Relaxed crystal structures

IrSn (P213), relaxed in r2SCAN:
{"group": "P2_13", "cell": {"a": 5.183}, "sites": [["Ir", "4a", 0.0899, 0.0899, 0.0899], ["Sn", "4a", 0.4117, 0.4117, 0.4117]]}
